Relaxed structures: Fm-3m SrS(100) on Pm-3m Ca3PN(100)

5 cells of SrS(100) on 4 of Ca3PN(100), with [031] along [001]; the film is strained by −1.4% and −1.4% in the plane and +0.7% along its normal. The learned potential PET-MAD placed the film on the substrate, for up to three pairs of terminations. DFT then relaxed up to 6 Å on each side of the interface, with the rest of the substrate held and the rest of the film rigid, and the same atoms of each slab alone.

The interface (60 Ca, 20 N, 20 P, 30 S and 30 Sr atoms), relaxed in r2SCAN+rVV10:
160
Lattice="0 9.3948 0 -9.3948 0 0 0 0 56" pbc="T T F"
Ca -3.041 -0.001 7.53
Ca -3.041 4.697 7.53
N -2.438 2.343 7.624
N -2.438 7.041 7.624
Ca -0.342 2.348 7.994
Ca -0.342 7.045 7.994
P -9.216 0.001 9.8
Ca -6.713 2.347 9.815
Ca -3.012 2.346 9.82
P -9.216 4.698 9.8
Ca -6.713 7.044 9.815
Ca -3.012 7.044 9.82
P -4.734 4.694 10.103
P -4.734 9.392 10.103
Ca -0.01 2.345 11.908
Ca -0.01 7.043 11.908
N -7.024 2.346 12.079
N -2.355 2.347 12.124
Ca -7.08 4.695 12.105
Ca -2.278 4.695 12.086
N -7.024 7.044 12.079
N -2.355 7.044 12.124
Ca -7.08 9.393 12.105
Ca -2.278 9.392 12.086
Ca -4.696 2.343 12.389
Ca -4.696 7.04 12.389
P -4.697 0 14.46
P 0 0 14.46
Ca -7.046 2.349 14.46
Ca -2.349 2.349 14.46
P -4.697 4.697 14.46
P 0 4.697 14.46
Ca -7.046 7.046 14.46
Ca -2.349 7.046 14.46
Ca -7.046 0 16.809
Ca -2.349 0 16.809
N -7.046 2.349 16.809
Ca -4.697 2.349 16.809
N -2.349 2.349 16.809
Ca 0 2.349 16.809
Ca -7.046 4.697 16.809
Ca -2.349 4.697 16.809
N -7.046 7.046 16.809
Ca -4.697 7.046 16.809
N -2.349 7.046 16.809
Ca 0 7.046 16.809
P -4.697 0 19.157
P 0 0 19.157
Ca -7.046 2.349 19.157
Ca -2.349 2.349 19.157
P -4.697 4.697 19.157
P 0 4.697 19.157
Ca -7.046 7.046 19.157
Ca -2.349 7.046 19.157
Ca -7.046 0 21.506
Ca -2.349 0 21.506
N -7.046 2.349 21.506
Ca -4.697 2.349 21.506
N -2.349 2.349 21.506
Ca 0 2.349 21.506
Ca -7.046 4.697 21.506
Ca -2.349 4.697 21.506
N -7.046 7.046 21.506
Ca -4.697 7.046 21.506
N -2.349 7.046 21.506
Ca 0 7.046 21.506
P -4.697 0 23.855
P 0 0 23.855
Ca -7.046 2.349 23.855
Ca -2.349 2.349 23.855
P -4.697 4.697 23.855
P 0 4.697 23.855
Ca -7.046 7.046 23.855
Ca -2.349 7.046 23.855
Ca -9.391 1.974 26.012
Ca -0.031 7.45 26.024
Ca -7.433 4.707 26.085
N -2.334 2.325 26.24
N -7.015 2.351 26.209
Ca -2.049 4.718 26.156
N -7.079 7.028 26.22
Ca -4.688 2.761 26.274
N -2.35 7.069 26.288
Ca -6.657 9.379 26.311
Ca -2.755 0 26.363
Ca -4.733 6.684 26.487
P -0.014 4.656 28.206
P -0.014 0.062 28.312
Ca -7.484 2.381 28.512
Ca -1.935 2.491 28.492
P -4.197 4.574 28.591
Ca -2.106 6.993 28.597
Ca -7.703 7.055 28.552
P -4.781 9.071 28.789
Ca -4.748 2.285 30.35
Ca -5.236 6.447 30.579
Ca -7.348 0.005 30.682
N -6.889 2.463 30.79
Ca -8.149 4.52 30.752
N -7.384 6.816 30.811
S -3.489 2.12 33.048
Sr -8.118 6.848 33.196
Sr -0.672 1.16 33.294
Sr -6.4 2.956 33.261
S -9.171 4.013 33.342
S -5.237 5.845 33.349
S -1.629 7.763 33.284
Sr -2.509 4.948 33.377
Sr -4.382 8.706 33.449
S -7.25 0.181 33.481
S -0.688 1.182 36.305
Sr -3.494 2.121 36.334
Sr -9.097 3.997 36.349
S -2.535 4.913 36.343
Sr -5.368 5.851 36.34
Sr -1.567 7.734 36.318
Sr -7.255 0.214 36.392
S -6.295 3.032 36.355
S -8.163 6.793 36.37
S -4.404 8.696 36.361
S -7.239 0.225 39.368
Sr -0.662 1.164 39.368
S -3.481 2.104 39.368
Sr -6.299 3.043 39.368
S -9.117 3.982 39.368
Sr -2.541 4.922 39.368
S -5.359 5.862 39.368
Sr -8.178 6.801 39.368
S -1.602 7.74 39.368
Sr -4.42 8.68 39.368
Sr -7.239 0.225 42.401
S -0.662 1.164 42.401
Sr -3.481 2.104 42.401
S -6.299 3.043 42.401
Sr -9.117 3.982 42.401
S -2.541 4.922 42.401
Sr -5.359 5.862 42.401
S -8.178 6.801 42.401
Sr -1.602 7.74 42.401
S -4.42 8.68 42.401
S -7.234 0.227 45.419
Sr -0.657 1.165 45.435
S -3.476 2.106 45.419
Sr -6.294 3.044 45.435
S -9.113 3.985 45.419
Sr -2.536 4.923 45.435
S -5.355 5.864 45.419
Sr -8.173 6.802 45.435
S -1.597 7.743 45.419
Sr -4.415 8.681 45.435
Sr -7.233 0.223 48.391
S -0.656 1.164 48.436
Sr -3.475 2.102 48.391
S -6.293 3.043 48.436
Sr -9.112 3.981 48.391
S -2.535 4.922 48.436
Sr -5.354 5.86 48.391
S -8.172 6.801 48.436
Sr -1.596 7.739 48.391
S -4.414 8.68 48.436

The strained slab of Fm-3m SrS(100) alone (30 S and 30 Sr atoms), relaxed in r2SCAN+rVV10:
60
Lattice="0 9.3948 0 -9.3948 0 0 0 0 28.8" pbc="T T F"
S -7.247 0.217 6.846
S -3.489 2.098 6.847
S -9.126 3.976 6.846
S -5.369 5.854 6.847
S -1.611 7.734 6.846
Sr -0.67 1.157 6.893
Sr -6.308 3.035 6.894
Sr -2.55 4.915 6.893
Sr -8.187 6.794 6.893
Sr -4.426 8.672 6.894
Sr -7.25 0.219 9.85
Sr -3.491 2.098 9.849
Sr -9.129 3.976 9.85
Sr -5.372 5.856 9.849
S -0.674 1.159 9.867
S -6.311 3.039 9.867
S -2.553 4.918 9.868
S -8.19 6.796 9.867
Sr -1.613 7.734 9.851
S -4.432 8.675 9.868
S -7.251 0.22 12.886
Sr -0.675 1.16 12.886
S -3.493 2.099 12.886
Sr -6.312 3.038 12.886
S -9.13 3.978 12.886
Sr -2.554 4.918 12.886
S -5.372 5.857 12.886
Sr -8.191 6.796 12.886
S -1.615 7.736 12.886
Sr -4.433 8.675 12.886
Sr -7.251 0.22 15.919
S -0.675 1.16 15.919
Sr -3.493 2.099 15.919
S -6.312 3.038 15.919
Sr -9.13 3.978 15.919
S -2.554 4.918 15.919
Sr -5.372 5.857 15.919
S -8.191 6.796 15.919
Sr -1.615 7.736 15.919
S -4.433 8.675 15.919
S -7.247 0.222 18.937
S -3.489 2.101 18.937
S -9.126 3.98 18.937
S -5.368 5.859 18.937
S -1.61 7.738 18.937
Sr -0.67 1.16 18.953
Sr -6.307 3.039 18.953
Sr -2.549 4.918 18.953
Sr -8.186 6.797 18.953
Sr -4.428 8.676 18.953
Sr -7.246 0.219 21.909
Sr -3.488 2.098 21.909
Sr -9.125 3.977 21.909
Sr -5.367 5.856 21.909
Sr -1.609 7.735 21.909
S -0.669 1.159 21.954
S -6.306 3.038 21.954
S -2.548 4.917 21.954
S -8.185 6.796 21.954
S -4.427 8.675 21.954

The interface (60 Ca, 20 N, 20 P, 30 S and 30 Sr atoms), relaxed in r2SCAN+rVV10:
160
Lattice="0 9.3948 0 -9.3948 0 0 0 0 56" pbc="T T F"
Ca -1.992 2.349 7.495
Ca -1.992 7.046 7.495
P -0.387 4.691 7.859
P -0.387 9.389 7.859
Ca -7.16 4.694 9.138
Ca -7.16 9.392 9.138
Ca -9.29 2.343 9.615
Ca -9.29 7.04 9.615
N -2.506 2.345 9.75
N -2.506 7.042 9.75
N -6.971 2.348 9.785
N -6.971 7.045 9.785
Ca -2.227 4.695 10.016
Ca -2.227 9.392 10.016
Ca -4.748 2.348 10.347
Ca -4.748 7.046 10.347
Ca -7.264 2.348 12.093
Ca -7.264 7.045 12.093
Ca -2.212 2.346 12.191
Ca -2.212 7.043 12.191
P -4.595 0.002 12.269
P -0.056 0.003 12.297
P -4.595 4.7 12.269
P -0.056 4.7 12.297
Ca -7.046 0 14.495
Ca -2.349 0 14.495
N -7.046 2.349 14.495
Ca -4.697 2.349 14.495
N -2.349 2.349 14.495
Ca 0 2.349 14.495
Ca -7.046 4.697 14.495
Ca -2.349 4.697 14.495
N -7.046 7.046 14.495
Ca -4.697 7.046 14.495
N -2.349 7.046 14.495
Ca 0 7.046 14.495
P -4.697 0 16.844
P 0 0 16.844
Ca -7.046 2.349 16.844
Ca -2.349 2.349 16.844
P -4.697 4.697 16.844
P 0 4.697 16.844
Ca -7.046 7.046 16.844
Ca -2.349 7.046 16.844
Ca -7.046 0 19.193
Ca -2.349 0 19.193
N -7.046 2.349 19.193
Ca -4.697 2.349 19.193
N -2.349 2.349 19.193
Ca 0 2.349 19.193
Ca -7.046 4.697 19.193
Ca -2.349 4.697 19.193
N -7.046 7.046 19.193
Ca -4.697 7.046 19.193
N -2.349 7.046 19.193
Ca 0 7.046 19.193
P -4.697 0 21.541
P 0 0 21.541
Ca -7.046 2.349 21.541
Ca -2.349 2.349 21.541
P -4.697 4.697 21.541
P 0 4.697 21.541
Ca -7.046 7.046 21.541
Ca -2.349 7.046 21.541
Ca -7.046 0 23.89
Ca -2.349 0 23.89
N -7.046 2.349 23.89
Ca -4.697 2.349 23.89
N -2.349 2.349 23.89
Ca 0 2.349 23.89
Ca -7.046 4.697 23.89
Ca -2.349 4.697 23.89
N -7.046 7.046 23.89
Ca -4.697 7.046 23.89
N -2.349 7.046 23.89
Ca 0 7.046 23.89
P -9.307 4.682 26.129
P -4.778 4.694 26.08
P -9.286 0.033 26.198
Ca -6.937 2.341 26.183
Ca -6.88 7.064 26.181
P -4.708 9.388 26.186
Ca -2.495 2.508 26.301
Ca -2.558 6.879 26.295
Ca -0.045 7.045 28.039
Ca -0.036 2.362 28.155
Ca -6.917 4.699 28.315
Ca -6.886 0.017 28.355
N -7.17 2.371 28.636
N -7.199 7.046 28.588
N -2.262 6.99 28.632
Ca -4.599 2.443 28.744
N -2.278 2.419 28.668
Ca -4.579 7.012 28.788
Ca -2.526 0.007 28.926
Ca -2.357 4.717 29.606
P -5.044 0.026 30.532
P -5.095 4.733 30.484
Ca -6.807 7.016 30.828
Ca -6.708 2.284 30.926
S -9.095 0.902 33.032
Sr -2.785 1.714 33
S -1.661 4.595 33.136
Sr -4.473 5.485 33.356
S -7.38 6.524 33.486
Sr -0.786 7.471 33.462
S -5.582 2.711 33.594
Sr -6.231 9.288 33.557
Sr -8.345 3.722 33.656
S -3.48 8.296 33.656
Sr -9.226 0.845 36.409
S -2.608 1.803 36.369
Sr -1.736 4.602 36.412
S -0.721 7.414 36.444
Sr -5.423 2.722 36.495
S -8.302 3.67 36.509
S -4.514 5.535 36.468
Sr -7.305 6.493 36.501
Sr -3.55 8.373 36.503
S -6.406 9.304 36.512
S -9.207 0.848 39.485
Sr -2.631 1.787 39.485
S -5.449 2.727 39.485
Sr -8.267 3.666 39.485
S -1.691 4.606 39.485
Sr -4.51 5.545 39.485
S -7.328 6.485 39.485
Sr -0.752 7.424 39.485
S -3.57 8.364 39.485
Sr -6.388 9.303 39.485
Sr -9.207 0.848 42.518
S -2.631 1.787 42.518
Sr -5.449 2.727 42.518
S -8.267 3.666 42.518
Sr -1.691 4.606 42.518
S -4.51 5.545 42.518
Sr -7.328 6.485 42.518
S -0.752 7.424 42.518
Sr -3.57 8.364 42.518
S -6.388 9.303 42.518
S -9.202 0.85 45.536
S -5.444 2.729 45.536
S -1.686 4.608 45.536
S -7.323 6.487 45.536
S -3.565 8.366 45.536
Sr -2.626 1.788 45.552
Sr -8.262 3.667 45.552
Sr -4.505 5.546 45.552
Sr -0.747 7.425 45.552
Sr -6.384 9.304 45.552
Sr -9.201 0.846 48.508
Sr -5.444 2.725 48.508
Sr -1.686 4.604 48.508
Sr -7.322 6.483 48.508
Sr -3.564 8.362 48.508
S -2.625 1.787 48.553
S -8.262 3.666 48.553
S -4.504 5.545 48.553
S -0.746 7.424 48.553
S -6.383 9.303 48.553
